Relaxed structures from a DFT study of the Rh2Si-terminated MnP-type RhSi(101) / 7.7 Cl atoms per nm² / Rh2Si-terminated MnP-type RhSi(101) junction

They can include metastable forms and reference structures, such as a clean host or a free molecule. Learned potentials proposed many of the starting structures, and made any amorphous part.

The stack (Cl6Rh73Si73), relaxed in r2SCAN under constraints:
152
Lattice="8.9985 0 0 -3.1828 8.7059 0 0 0 40" pbc="T T F"
Rh 1.142 2.062 6.517
Rh 5.627 2.057 6.5
Rh 0.081 4.964 6.517
Rh 4.566 4.959 6.5
Rh -0.98 7.866 6.517
Rh 3.505 7.861 6.5
Si 7.887 2.883 6.746
Si 6.826 5.785 6.746
Si 5.765 8.687 6.746
Si 3.404 1.244 7.222
Si 2.343 4.146 7.222
Si 1.282 7.048 7.222
Si 5.704 0.441 8.284
Si 4.643 3.342 8.284
Si 3.582 6.244 8.284
Si 0.16 1.703 8.76
Si -0.901 4.605 8.76
Si -1.962 7.507 8.76
Rh 2.42 2.53 9.007
Rh 6.906 2.525 8.989
Rh 1.36 5.432 9.007
Rh 5.845 5.427 8.989
Rh 0.299 8.334 9.007
Rh 4.784 8.329 8.989
Rh 1.105 0.404 10.685
Rh 5.619 0.409 10.702
Rh 0.044 3.306 10.685
Rh 4.558 3.311 10.702
Rh -1.017 6.208 10.685
Rh 3.497 6.213 10.702
Si 3.365 1.23 10.931
Si 2.305 4.132 10.931
Si 1.244 7.034 10.931
Si 6.82 2.493 11.407
Si 5.759 5.395 11.407
Si 4.698 8.297 11.407
Si 0.125 1.691 12.456
Si -0.936 4.591 12.456
Si -1.999 7.497 12.459
Si 4.63 0.053 12.95
Si 3.569 2.949 12.934
Si 2.508 5.853 12.954
Rh 2.377 0.871 13.185
Rh 6.894 0.876 13.178
Rh 1.319 3.772 13.183
Rh 5.841 3.779 13.177
Rh 0.26 6.679 13.177
Rh 4.77 6.683 13.186
Rh 3.474 4.508 14.848
Rh 0.025 1.664 14.853
Rh 4.506 1.695 14.854
Rh -1.012 4.571 14.858
Rh -2.084 7.458 14.863
Rh 2.403 7.474 14.872
Si 6.782 2.486 15.099
Si 5.72 5.37 15.096
Si 4.655 8.297 15.108
Si 2.289 0.828 15.635
Si 1.231 3.743 15.639
Si 0.171 6.653 15.599
Si 2.55 5.805 16.633
Si 4.62 0.129 16.662
Si 3.545 2.933 16.739
Si 7.016 4.21 17.05
Si 5.912 7.104 17.033
Si 8.059 1.309 17.052
Rh 1.314 2.111 17.306
Rh 5.825 2.155 17.306
Rh 4.762 5.021 17.303
Rh 0.263 5.092 17.362
Rh -0.789 7.884 17.375
Rh 3.633 7.918 17.368
Si 1.294 7.052 18.406
Cl 2.141 0.81 19.358
Cl 0.62 3.613 19.374
Cl -1.319 6.249 19.573
Cl 5.991 2.235 19.744
Cl 4.285 4.943 19.677
Cl 4.61 8.216 19.772
Rh 2.332 7.474 20.395
Rh -0.037 6.639 21.72
Rh 2.116 0.842 21.79
Rh 6.739 0.861 21.802
Rh 5.563 3.746 21.781
Rh 1.025 3.754 21.784
Rh 4.605 6.734 21.801
Si 4.371 0.039 21.945
Si 3.29 2.934 22.039
Si 2.237 5.803 21.972
Si -1.215 4.559 22.412
Si -0.122 1.691 22.474
Si -2.223 7.479 22.476
Si 6.537 2.472 23.475
Si 5.484 5.362 23.466
Si 4.444 8.277 23.513
Si 0.949 6.997 23.95
Si 3.096 1.199 23.99
Si 2.014 4.108 23.99
Rh 5.326 0.362 24.209
Rh 4.26 3.285 24.236
Rh 3.198 6.179 24.208
Rh 0.852 0.389 24.274
Rh -0.236 3.307 24.27
Rh -1.279 6.156 24.253
Rh 2.139 2.508 25.927
Rh 6.609 2.493 25.914
Rh 1.08 5.413 25.922
Rh 5.548 5.396 25.911
Rh 0.025 8.298 25.917
Rh 4.496 8.295 25.923
Si -0.131 1.678 26.155
Si -1.193 4.58 26.163
Si -2.244 7.47 26.152
Si 5.421 0.411 26.626
Si 4.358 3.315 26.639
Si 3.296 6.216 26.626
Si 3.118 1.217 27.691
Si 2.057 4.118 27.691
Si 0.996 7.02 27.691
Si 7.601 2.856 28.167
Si 6.54 5.757 28.167
Si 5.479 8.659 28.167
Rh 0.856 2.034 28.396
Rh 5.341 2.029 28.414
Rh -0.205 4.936 28.396
Rh 4.28 4.931 28.414
Rh -1.266 7.838 28.396
Rh 3.219 7.833 28.414
Rh 3.204 1.248 30.109
Rh 7.717 1.253 30.091
Rh 2.143 4.15 30.109
Rh 6.656 4.155 30.091
Rh 1.082 7.052 30.109
Rh 5.595 7.057 30.091
Si 5.457 0.427 30.338
Si 4.396 3.329 30.338
Si 3.335 6.231 30.338
Si 0.941 2.066 30.814
Si -0.119 4.968 30.814
Si -1.18 7.87 30.814
Si 7.64 2.87 31.876
Si 6.579 5.771 31.876
Si 5.518 8.673 31.876
Si 4.185 1.607 32.352
Si 3.124 4.509 32.352
Si 2.063 7.41 32.352
Rh 1.925 0.78 32.598
Rh 6.438 0.785 32.581
Rh 0.864 3.682 32.598
Rh 5.377 3.687 32.581
Rh -0.197 6.584 32.598
Rh 4.316 6.589 32.581

The stack (Cl6Rh73Si73), relaxed in r2SCAN under constraints:
152
Lattice="8.9985 0 0 -3.1828 8.7059 0 0 0 40" pbc="T T F"
Rh 1.142 2.062 6.517
Rh 5.627 2.057 6.5
Rh 0.081 4.964 6.517
Rh 4.566 4.959 6.5
Rh -0.98 7.866 6.517
Rh 3.505 7.861 6.5
Si 7.887 2.883 6.746
Si 6.826 5.785 6.746
Si 5.765 8.687 6.746
Si 3.404 1.244 7.222
Si 2.343 4.146 7.222
Si 1.282 7.048 7.222
Si 5.704 0.441 8.284
Si 4.643 3.342 8.284
Si 3.582 6.244 8.284
Si 0.16 1.703 8.76
Si -0.901 4.605 8.76
Si -1.962 7.507 8.76
Rh 2.42 2.53 9.007
Rh 6.906 2.525 8.989
Rh 1.36 5.432 9.007
Rh 5.845 5.427 8.989
Rh 0.299 8.334 9.007
Rh 4.784 8.329 8.989
Rh 1.105 0.404 10.685
Rh 5.619 0.409 10.702
Rh 0.044 3.306 10.685
Rh 4.558 3.311 10.702
Rh -1.017 6.208 10.685
Rh 3.497 6.213 10.702
Si 3.365 1.23 10.931
Si 2.305 4.132 10.931
Si 1.244 7.034 10.931
Si 6.82 2.493 11.407
Si 5.759 5.395 11.407
Si 4.698 8.297 11.407
Si 0.123 1.689 12.495
Si -0.935 4.59 12.464
Si -1.994 7.499 12.455
Si 3.569 2.964 12.94
Si 2.509 5.848 12.925
Si 4.631 0.045 12.955
Rh 2.369 0.887 13.181
Rh 6.911 0.879 13.203
Rh 1.309 3.757 13.177
Rh 5.843 3.786 13.183
Rh 0.257 6.667 13.17
Rh 4.785 6.684 13.168
Rh 4.519 1.675 14.82
Rh 3.43 4.587 14.82
Rh 2.405 7.404 14.831
Rh -2.071 7.471 14.848
Rh -0.991 4.552 14.875
Rh 0.04 1.655 14.962
Si 6.775 2.507 15.119
Si 5.739 5.388 15.095
Si 4.672 8.24 15.112
Si 2.309 0.868 15.625
Si 1.229 3.759 15.637
Si 0.189 6.624 15.607
Si 4.638 0.036 16.599
Si 3.549 2.981 16.614
Si 2.436 5.801 16.752
Si 7.923 1.221 17.09
Si 7.019 4.207 17.123
Si 5.986 7.092 17.067
Rh 4.738 5.029 17.218
Rh 5.757 2.156 17.274
Rh 3.674 7.806 17.269
Rh -0.769 7.934 17.267
Rh 1.474 2.227 17.405
Rh 0.217 5.078 17.434
Cl -0.165 1.428 19.029
Cl 2.473 2.957 19.524
Cl 0.026 8.052 19.541
Cl 5.258 4.888 19.621
Si 0.555 5.808 19.622
Cl 5.551 1.745 19.676
Cl 3.443 7.459 19.676
Rh -1.49 4.823 20.367
Rh 1.701 2.546 21.864
Rh 6.13 2.496 21.858
Rh 0.725 5.449 21.904
Rh 5.119 5.372 21.927
Rh 4.039 8.292 21.894
Si -0.583 3.368 22.041
Rh -0.43 8.352 21.961
Si 0.471 0.442 22.094
Si -1.578 6.278 22.179
Si 2.9 4.647 22.533
Si 3.93 1.702 22.569
Si 1.838 7.5 22.582
Si 6.265 0.903 23.58
Si 5.217 3.787 23.61
Si 4.147 6.719 23.606
Si 0.721 2.187 24.058
Si -0.341 5.058 24.135
Si -1.419 8.003 24.125
Rh 8.521 0.12 24.341
Rh 7.46 2.994 24.321
Rh 4.037 0.107 24.388
Rh 2.979 3.021 24.359
Rh 1.922 5.881 24.403
Rh 6.408 5.903 24.352
Rh 1.656 0.892 26.037
Rh 6.185 0.885 26.036
Rh 0.6 3.762 26.036
Rh 5.123 3.787 26.039
Rh -0.464 6.685 26.044
Rh 4.072 6.695 26.043
Si 3.931 1.709 26.274
Si 2.869 4.61 26.281
Si 1.811 7.508 26.276
Si 7.378 2.965 26.744
Si 8.437 0.07 26.752
Si 6.318 5.872 26.76
Si 0.683 2.166 27.812
Si -0.378 5.068 27.812
Si -1.439 7.97 27.812
Si 5.198 0.527 28.288
Si 4.137 3.429 28.288
Si 3.076 6.331 28.288
Rh 2.945 1.348 28.517
Rh 7.458 1.353 28.535
Rh 1.884 4.25 28.517
Rh 6.397 4.255 28.535
Rh 0.823 7.152 28.517
Rh 5.337 7.157 28.535
Rh 0.597 2.135 30.23
Rh 5.082 2.13 30.213
Rh -0.464 5.037 30.23
Rh 4.021 5.032 30.213
Rh -1.525 7.939 30.23
Rh 2.96 7.934 30.213
Si 8.403 0.054 30.459
Si 7.342 2.956 30.459
Si 6.282 5.858 30.459
Si 2.859 1.317 30.935
Si 1.798 4.219 30.935
Si 0.737 7.121 30.935
Si 5.16 0.513 31.997
Si 4.099 3.415 31.997
Si 3.038 6.317 31.997
Si -0.384 1.776 32.473
Si -1.445 4.678 32.473
Si -2.506 7.58 32.473
Rh 1.876 2.602 32.719
Rh 6.361 2.597 32.702
Rh 0.815 5.504 32.719
Rh 5.3 5.499 32.702
Rh -0.246 8.406 32.719
Rh 4.239 8.401 32.702

The stack (Cl6Rh73Si73), relaxed in r2SCAN under constraints:
152
Lattice="8.9985 0 0 -3.1828 8.7059 0 0 0 40" pbc="T T F"
Rh 1.142 2.062 6.517
Rh 5.627 2.057 6.5
Rh 0.081 4.964 6.517
Rh 4.566 4.959 6.5
Rh -0.98 7.866 6.517
Rh 3.505 7.861 6.5
Si 7.887 2.883 6.746
Si 6.826 5.785 6.746
Si 5.765 8.687 6.746
Si 3.404 1.244 7.222
Si 2.343 4.146 7.222
Si 1.282 7.048 7.222
Si 5.704 0.441 8.284
Si 4.643 3.342 8.284
Si 3.582 6.244 8.284
Si 0.16 1.703 8.76
Si -0.901 4.605 8.76
Si -1.962 7.507 8.76
Rh 2.42 2.53 9.007
Rh 6.906 2.525 8.989
Rh 1.36 5.432 9.007
Rh 5.845 5.427 8.989
Rh 0.299 8.334 9.007
Rh 4.784 8.329 8.989
Rh 1.105 0.404 10.685
Rh 5.619 0.409 10.702
Rh 0.044 3.306 10.685
Rh 4.558 3.311 10.702
Rh -1.017 6.208 10.685
Rh 3.497 6.213 10.702
Si 3.365 1.23 10.931
Si 2.305 4.132 10.931
Si 1.244 7.034 10.931
Si 6.82 2.493 11.407
Si 5.759 5.395 11.407
Si 4.698 8.297 11.407
Si 0.125 1.692 12.471
Si -0.938 4.59 12.471
Si -1.999 7.495 12.461
Si 4.631 0.051 12.937
Si 3.569 2.948 12.947
Si 2.511 5.855 12.931
Rh 2.371 0.867 13.188
Rh 6.904 0.882 13.178
Rh 1.315 3.774 13.186
Rh 5.84 3.778 13.184
Rh 0.253 6.672 13.181
Rh 4.785 6.686 13.17
Rh 4.528 1.637 14.836
Rh 3.466 4.594 14.829
Rh 2.423 7.454 14.824
Rh 0.029 1.66 14.89
Rh -1.03 4.551 14.893
Rh -2.094 7.462 14.871
Si 6.777 2.478 15.118
Si 5.722 5.384 15.112
Si 4.666 8.283 15.11
Si 2.309 0.831 15.641
Si 1.237 3.759 15.633
Si 0.176 6.653 15.609
Si 4.629 0.001 16.628
Si 3.559 2.975 16.588
Si 2.508 5.876 16.664
Si 8.084 1.278 17.105
Si 7.004 4.263 17.14
Si 5.952 7.098 17.089
Rh 5.789 2.117 17.293
Rh 1.412 2.165 17.324
Rh 4.739 5.008 17.317
Rh 0.329 5.103 17.331
Rh -0.777 7.914 17.327
Rh 3.686 7.942 17.311
Rh -0.964 2.932 18.714
Cl 4.395 1.587 19.254
Cl 0.044 6.634 19.41
Cl 1.222 0.424 19.529
Cl 1.193 3.645 19.454
Cl 4.569 4.894 19.803
Cl 3.542 7.933 19.807
Si 6.34 2.315 20.068
Rh 1.847 0.662 21.894
Rh 6.385 0.747 21.854
Rh 5.364 3.528 21.857
Rh 0.893 3.588 21.911
Rh -0.207 6.52 21.879
Rh 4.282 6.505 21.916
Si 3.115 2.709 22.166
Si 2.03 5.684 22.169
Si 0.953 8.617 22.153
Si -0.363 1.507 22.516
Si -1.408 4.428 22.48
Si -2.481 7.296 22.509
Si 6.334 2.313 23.618
Si 5.273 5.217 23.59
Si 4.221 8.11 23.602
Si 2.867 1.038 24.116
Si 1.822 3.945 24.11
Si 0.748 6.855 24.101
Rh -0.446 3.131 24.339
Rh -1.503 6.03 24.35
Rh 0.612 0.205 24.374
Rh 5.137 0.216 24.361
Rh 4.072 3.135 24.366
Rh 2.997 6.028 24.365
Rh 1.928 2.346 26.039
Rh 6.417 2.341 26.042
Rh 0.869 5.248 26.039
Rh 5.352 5.245 26.037
Rh -0.19 8.147 26.041
Rh 4.288 8.138 26.045
Si -0.332 1.517 26.264
Si -1.392 4.422 26.263
Si -2.454 7.321 26.27
Si 5.217 0.255 26.761
Si 4.155 3.161 26.763
Si 3.093 6.06 26.763
Si 2.913 1.06 27.813
Si 1.853 3.962 27.813
Si 0.792 6.864 27.813
Si 7.397 2.699 28.289
Si 6.336 5.601 28.289
Si 5.275 8.503 28.289
Rh 0.651 1.878 28.518
Rh 5.136 1.873 28.535
Rh -0.41 4.78 28.518
Rh 4.075 4.775 28.535
Rh -1.471 7.682 28.518
Rh 3.014 7.677 28.535
Rh 2.999 1.092 30.23
Rh 7.513 1.097 30.213
Rh 1.938 3.994 30.23
Rh 6.452 3.999 30.213
Rh 0.877 6.895 30.23
Rh 5.391 6.901 30.213
Si 5.252 0.27 30.459
Si 4.191 3.172 30.459
Si 3.13 6.074 30.459
Si 0.737 1.909 30.935
Si -0.324 4.811 30.935
Si -1.385 7.713 30.935
Si 7.435 2.713 31.997
Si 6.374 5.615 31.997
Si 5.313 8.517 31.997
Si 3.98 1.45 32.473
Si 2.919 4.352 32.473
Si 1.858 7.254 32.473
Rh 1.72 0.624 32.72
Rh 6.234 0.629 32.702
Rh 0.659 3.526 32.72
Rh 5.173 3.531 32.702
Rh -0.402 6.428 32.72
Rh 4.112 6.433 32.702

The stack (Cl6Rh71Si71), relaxed in r2SCAN under constraints:
148
Lattice="8.9985 0 0 -3.1828 8.7059 0 0 0 40" pbc="T T F"
Rh 1.142 2.062 6.517
Rh 5.627 2.057 6.5
Rh 0.081 4.964 6.517
Rh 4.566 4.959 6.5
Rh -0.98 7.866 6.517
Rh 3.505 7.861 6.5
Si 7.887 2.883 6.746
Si 6.826 5.785 6.746
Si 5.765 8.687 6.746
Si 3.404 1.244 7.222
Si 2.343 4.146 7.222
Si 1.282 7.048 7.222
Si 5.704 0.441 8.284
Si 4.643 3.342 8.284
Si 3.582 6.244 8.284
Si 0.16 1.703 8.76
Si -0.901 4.605 8.76
Si -1.962 7.507 8.76
Rh 2.42 2.53 9.007
Rh 6.906 2.525 8.989
Rh 1.36 5.432 9.007
Rh 5.845 5.427 8.989
Rh 0.299 8.334 9.007
Rh 4.784 8.329 8.989
Rh 1.105 0.404 10.685
Rh 5.619 0.409 10.702
Rh 0.044 3.306 10.685
Rh 4.558 3.311 10.702
Rh -1.017 6.208 10.685
Rh 3.497 6.213 10.702
Si 3.365 1.23 10.931
Si 2.305 4.132 10.931
Si 1.244 7.034 10.931
Si 6.82 2.493 11.407
Si 5.759 5.395 11.407
Si 4.698 8.297 11.407
Si 0.124 1.691 12.462
Si -0.933 4.592 12.46
Si -1.998 7.495 12.46
Si 4.63 0.051 12.946
Si 3.573 2.949 12.945
Si 2.512 5.854 12.953
Rh 2.375 0.871 13.187
Rh 6.897 0.88 13.177
Rh 1.325 3.771 13.184
Rh 5.841 3.777 13.176
Rh 0.257 6.675 13.185
Rh 4.777 6.682 13.176
Rh 0.028 1.655 14.865
Rh 4.519 1.654 14.855
Rh 3.488 4.547 14.855
Rh -1.023 4.553 14.859
Rh -2.102 7.465 14.857
Rh 2.404 7.475 14.853
Si 6.771 2.48 15.107
Si 5.735 5.369 15.113
Si 4.649 8.292 15.114
Si 2.284 0.839 15.643
Si 1.25 3.745 15.622
Si 0.178 6.642 15.626
Si 4.599 0.04 16.678
Si 3.555 2.95 16.682
Si 2.524 5.85 16.658
Si 5.914 7.108 17.04
Si 8.045 1.329 17.071
Si 7.056 4.169 17.088
Rh 5.801 2.121 17.328
Rh 1.318 2.151 17.326
Rh 0.281 5.03 17.311
Rh 4.79 4.999 17.33
Rh -0.809 7.909 17.316
Rh 3.66 7.946 17.335
Cl 1.123 0.437 19.315
Cl 1.251 3.738 19.378
Cl 0.072 6.644 19.363
Cl 5.147 1.913 19.694
Cl 5.399 5.178 19.687
Cl 3.457 7.674 19.722
Rh 6.212 0.469 21.601
Rh 0.516 3.442 21.631
Rh 5.071 3.693 21.601
Rh -0.561 6.419 21.638
Rh 1.697 0.658 21.65
Si 2.853 2.733 21.897
Si 0.717 8.495 21.905
Si 8.367 1.432 22.229
Si 7.341 4.321 22.298
Si -2.61 7.314 22.441
Si 5.993 2.197 23.222
Si 4.986 5.33 23.256
Si 4.053 7.886 23.25
Si 1.481 3.936 23.77
Si 0.507 6.673 23.776
Si 2.689 1.017 23.864
Rh 4.899 0.02 24.043
Rh 3.767 3.18 24.037
Rh 0.381 0.279 24.125
Rh -0.737 3.018 24.084
Rh -1.712 5.877 24.119
Rh 2.778 5.96 24.082
Rh 6.101 2.238 25.711
Rh 1.665 2.327 25.741
Rh 0.601 5.155 25.747
Rh 5.097 5.168 25.748
Rh -0.441 8.048 25.735
Rh 4.033 8.09 25.738
Si 8.395 1.469 25.993
Si 7.33 4.314 25.99
Si 6.277 7.256 25.96
Si 4.951 0.173 26.448
Si 3.887 3.096 26.448
Si 2.833 5.989 26.437
Si 2.64 0.985 27.512
Si 1.579 3.887 27.512
Si 0.518 6.788 27.512
Si 7.123 2.624 27.988
Si 6.062 5.526 27.988
Si 5.001 8.427 27.988
Rh 0.378 1.802 28.217
Rh 4.863 1.797 28.235
Rh -0.683 4.704 28.217
Rh 3.802 4.699 28.235
Rh -1.744 7.606 28.217
Rh 2.741 7.601 28.235
Rh 2.726 1.016 29.93
Rh 7.239 1.021 29.913
Rh 1.665 3.918 29.93
Rh 6.178 3.923 29.913
Rh 0.604 6.82 29.93
Rh 5.117 6.825 29.913
Si 4.979 0.195 30.159
Si 3.918 3.097 30.159
Si 2.857 5.999 30.159
Si 0.464 1.834 30.635
Si -0.597 4.736 30.635
Si -1.658 7.638 30.635
Si 7.162 2.638 31.697
Si 6.101 5.54 31.697
Si 5.04 8.441 31.697
Si 3.707 1.375 32.173
Si 2.646 4.277 32.173
Si 1.585 7.179 32.173
Rh 1.447 0.548 32.419
Rh 5.96 0.553 32.402
Rh 0.386 3.45 32.419
Rh 4.899 3.455 32.402
Rh -0.675 6.352 32.419
Rh 3.838 6.357 32.402

The stack (Cl6Rh73Si73), relaxed in r2SCAN under constraints:
152
Lattice="8.9985 0 0 -3.1828 8.7059 0 0 0 40" pbc="T T F"
Rh 1.142 2.062 6.517
Rh 5.627 2.057 6.5
Rh 0.081 4.964 6.517
Rh 4.566 4.959 6.5
Rh -0.98 7.866 6.517
Rh 3.505 7.861 6.5
Si 7.887 2.883 6.746
Si 6.826 5.785 6.746
Si 5.765 8.687 6.746
Si 3.404 1.244 7.222
Si 2.343 4.146 7.222
Si 1.282 7.048 7.222
Si 5.704 0.441 8.284
Si 4.643 3.342 8.284
Si 3.582 6.244 8.284
Si 0.16 1.703 8.76
Si -0.901 4.605 8.76
Si -1.962 7.507 8.76
Rh 2.42 2.53 9.007
Rh 6.906 2.525 8.989
Rh 1.36 5.432 9.007
Rh 5.845 5.427 8.989
Rh 0.299 8.334 9.007
Rh 4.784 8.329 8.989
Rh 1.105 0.404 10.685
Rh 5.619 0.409 10.702
Rh 0.044 3.306 10.685
Rh 4.558 3.311 10.702
Rh -1.017 6.208 10.685
Rh 3.497 6.213 10.702
Si 3.365 1.23 10.931
Si 2.305 4.132 10.931
Si 1.244 7.034 10.931
Si 6.82 2.493 11.407
Si 5.759 5.395 11.407
Si 4.698 8.297 11.407
Si -1.994 7.498 12.448
Si 0.134 1.694 12.457
Si -0.94 4.59 12.461
Si 4.63 0.035 12.934
Si 2.497 5.86 12.934
Si 3.566 2.955 12.975
Rh 2.404 0.88 13.186
Rh 6.892 0.878 13.174
Rh 1.332 3.782 13.197
Rh 5.812 3.771 13.197
Rh 0.243 6.666 13.181
Rh 4.77 6.674 13.173
Rh 0.06 1.655 14.845
Rh -2.071 7.493 14.838
Rh 2.398 7.46 14.833
Rh 4.544 1.567 14.912
Rh -1.05 4.533 14.851
Rh 3.423 4.646 14.929
Si 4.658 8.269 15.04
Si 6.804 2.449 15.107
Si 5.747 5.43 15.092
Si 0.149 6.633 15.624
Si 2.297 0.889 15.655
Si 1.229 3.711 15.655
Si 3.988 3.106 16.58
Si 2.403 5.913 16.732
Si 1.452 8.668 16.731
Si 8.116 1.19 17.035
Si 6.936 4.176 17.069
Si 5.986 7.267 17.06
Rh 5.957 1.95 17.318
Rh 0.191 4.992 17.294
Rh 4.794 5.272 17.288
Rh -0.807 7.962 17.317
Rh 1.174 2.076 17.403
Rh 3.684 7.894 17.375
Cl 3.086 2.939 18.553
Cl 6.084 2.391 19.732
Cl 0.472 5.066 19.676
Cl 4.912 5.6 19.74
Si 3.601 7.515 19.704
Cl -0.329 8.267 19.654
Cl 0.391 1.683 19.787
Rh 1.548 7.047 20.708
Rh 1.258 2.092 22.06
Rh 5.812 2.137 22.108
Rh 0.17 4.991 22.105
Rh -0.87 7.923 22.089
Rh 3.779 7.917 22.07
Rh 4.786 4.997 22.153
Si 4.675 0.043 22.338
Si 3.513 2.919 22.273
Si 2.557 5.793 22.36
Si 8.053 1.268 22.737
Si 5.966 7.133 22.733
Si 7.032 4.18 22.761
Si 1.374 0.508 23.791
Si 0.318 3.37 23.783
Si -0.738 6.318 23.791
Si 4.83 1.767 24.293
Si 3.793 4.636 24.313
Si 2.722 7.554 24.334
Rh 2.58 2.575 24.53
Rh 1.531 5.471 24.531
Rh 0.48 8.381 24.534
Rh 7.095 2.566 24.573
Rh 6.054 5.494 24.57
Rh 4.972 8.378 24.588
Rh 1.318 0.464 26.233
Rh 5.779 0.461 26.242
Rh 0.249 3.361 26.229
Rh 4.725 3.354 26.232
Rh 3.664 6.245 26.238
Rh -0.807 6.27 26.235
Si 8.057 1.279 26.472
Si 6.998 4.186 26.467
Si 5.934 7.09 26.473
Si 2.501 2.541 26.947
Si 1.441 5.442 26.95
Si 0.383 8.348 26.949
Si 4.807 1.74 28.009
Si 3.746 4.642 28.009
Si 2.685 7.544 28.009
Si 0.324 0.101 28.485
Si -0.737 3.003 28.485
Si -1.798 5.905 28.485
Rh 2.584 0.927 28.731
Rh 7.069 0.922 28.714
Rh 1.523 3.829 28.731
Rh 6.008 3.824 28.714
Rh 0.462 6.731 28.731
Rh 4.948 6.726 28.714
Rh 0.208 1.703 30.409
Rh 4.722 1.708 30.426
Rh -0.853 4.605 30.409
Rh 3.661 4.61 30.426
Rh -1.914 7.507 30.409
Rh 2.6 7.512 30.426
Si 2.468 2.53 30.655
Si 1.407 5.432 30.655
Si 0.346 8.333 30.655
Si 6.984 0.891 31.131
Si 5.923 3.793 31.131
Si 4.862 6.695 31.131
Si 0.286 0.087 32.194
Si -0.775 2.989 32.194
Si -1.836 5.891 32.194
Si 3.74 1.35 32.67
Si 2.679 4.252 32.67
Si 1.618 7.154 32.67
Rh 1.487 2.171 32.898
Rh 6.001 2.176 32.916
Rh 0.426 5.073 32.898
Rh 4.94 5.078 32.916
Rh -0.635 7.975 32.898
Rh 3.879 7.98 32.916

The stack (Cl6Rh72Si72), relaxed in r2SCAN under constraints:
150
Lattice="8.9985 0 0 -3.1828 8.7059 0 0 0 40" pbc="T T F"
Rh 1.142 2.062 6.517
Rh 5.627 2.057 6.5
Rh 0.081 4.964 6.517
Rh 4.566 4.959 6.5
Rh -0.98 7.866 6.517
Rh 3.505 7.861 6.5
Si 7.887 2.883 6.746
Si 6.826 5.785 6.746
Si 5.765 8.687 6.746
Si 3.404 1.244 7.222
Si 2.343 4.146 7.222
Si 1.282 7.048 7.222
Si 5.704 0.441 8.284
Si 4.643 3.342 8.284
Si 3.582 6.244 8.284
Si 0.16 1.703 8.76
Si -0.901 4.605 8.76
Si -1.962 7.507 8.76
Rh 2.42 2.53 9.007
Rh 6.906 2.525 8.989
Rh 1.36 5.432 9.007
Rh 5.845 5.427 8.989
Rh 0.299 8.334 9.007
Rh 4.784 8.329 8.989
Rh 1.105 0.404 10.685
Rh 5.619 0.409 10.702
Rh 0.044 3.306 10.685
Rh 4.558 3.311 10.702
Rh -1.017 6.208 10.685
Rh 3.497 6.213 10.702
Si 3.365 1.23 10.931
Si 2.305 4.132 10.931
Si 1.244 7.034 10.931
Si 6.82 2.493 11.407
Si 5.759 5.395 11.407
Si 4.698 8.297 11.407
Si 0.127 1.69 12.457
Si -0.936 4.595 12.457
Si -1.992 7.495 12.463
Si 2.511 5.85 12.949
Si 4.636 0.051 12.956
Si 3.568 2.953 12.95
Rh 2.386 0.87 13.185
Rh 6.899 0.873 13.179
Rh 1.313 3.773 13.184
Rh 5.834 3.784 13.176
Rh 0.265 6.677 13.185
Rh 4.777 6.682 13.179
Rh 0.039 1.643 14.85
Rh 4.525 1.67 14.864
Rh -1.029 4.568 14.852
Rh 3.444 4.553 14.856
Rh 2.413 7.449 14.87
Rh -2.076 7.455 14.865
Si 6.785 2.487 15.095
Si 5.701 5.387 15.102
Si 4.67 8.262 15.118
Si 2.297 0.842 15.638
Si 1.219 3.748 15.645
Si 0.176 6.653 15.64
Si 4.645 0.055 16.675
Si 3.531 2.935 16.697
Si 2.467 5.846 16.701
Si 8.059 1.303 17.028
Si 6.982 4.257 17.042
Si 5.997 7.065 17.101
Rh 1.279 2.129 17.327
Rh 5.826 2.158 17.308
Rh 0.219 5.048 17.34
Rh 4.724 5.023 17.314
Rh 3.716 7.911 17.33
Rh -0.792 7.956 17.337
Cl 2.798 0.017 19.594
Cl 6.281 2.438 19.639
Cl 0.859 2.624 19.629
Cl 3.882 4.776 19.597
Cl -0.505 5.516 19.643
Cl 4.453 8.113 19.641
Rh 1.237 2.106 21.918
Rh 5.754 2.098 21.943
Rh 0.15 5.012 21.91
Rh 4.643 4.998 21.914
Rh -0.861 7.913 21.895
Rh 3.626 7.899 21.922
Si 2.375 5.858 22.147
Si 4.569 0.01 22.179
Si 3.488 2.876 22.169
Si 5.897 7.071 22.527
Si 8.015 1.271 22.583
Si 6.923 4.184 22.589
Si 1.33 0.468 23.599
Si 0.255 3.384 23.608
Si -0.807 6.296 23.605
Si 4.772 1.738 24.144
Si 3.7 4.641 24.115
Si 2.659 7.534 24.134
Rh 2.519 2.557 24.382
Rh 7.033 2.555 24.399
Rh 1.453 5.456 24.376
Rh 5.952 5.481 24.374
Rh 0.405 8.357 24.385
Rh 4.921 8.354 24.387
Rh 1.24 0.44 26.057
Rh 5.719 0.433 26.065
Rh 0.174 3.347 26.061
Rh 4.652 3.344 26.062
Rh -0.892 6.248 26.057
Rh 3.59 6.237 26.063
Si 7.987 1.262 26.293
Si 6.918 4.17 26.289
Si 5.857 7.068 26.296
Si 2.428 2.525 26.78
Si 1.366 5.426 26.779
Si 0.309 8.328 26.782
Si 4.733 1.722 27.835
Si 3.673 4.624 27.835
Si 2.612 7.526 27.835
Si 0.25 0.083 28.311
Si -0.811 2.985 28.311
Si -1.871 5.887 28.311
Rh 6.996 0.904 28.54
Rh 5.935 3.806 28.54
Rh 4.874 6.708 28.54
Rh 2.511 0.91 28.557
Rh 1.45 3.812 28.557
Rh 0.389 6.714 28.557
Rh 0.134 1.686 30.235
Rh -0.926 4.588 30.235
Rh -1.987 7.49 30.235
Rh 4.648 1.691 30.252
Rh 3.587 4.593 30.252
Rh 2.526 7.495 30.252
Si 2.395 2.512 30.481
Si 1.334 5.414 30.481
Si 0.273 8.316 30.481
Si 6.91 0.873 30.957
Si 5.849 3.775 30.957
Si 4.788 6.677 30.957
Si 0.212 0.069 32.019
Si -0.849 2.971 32.019
Si -1.91 5.873 32.019
Si 3.667 1.332 32.495
Si 2.606 4.234 32.495
Si 1.545 7.136 32.495
Rh 1.413 2.153 32.724
Rh 5.927 2.159 32.742
Rh 0.352 5.055 32.724
Rh 4.866 5.061 32.742
Rh -0.708 7.957 32.724
Rh 3.805 7.963 32.742
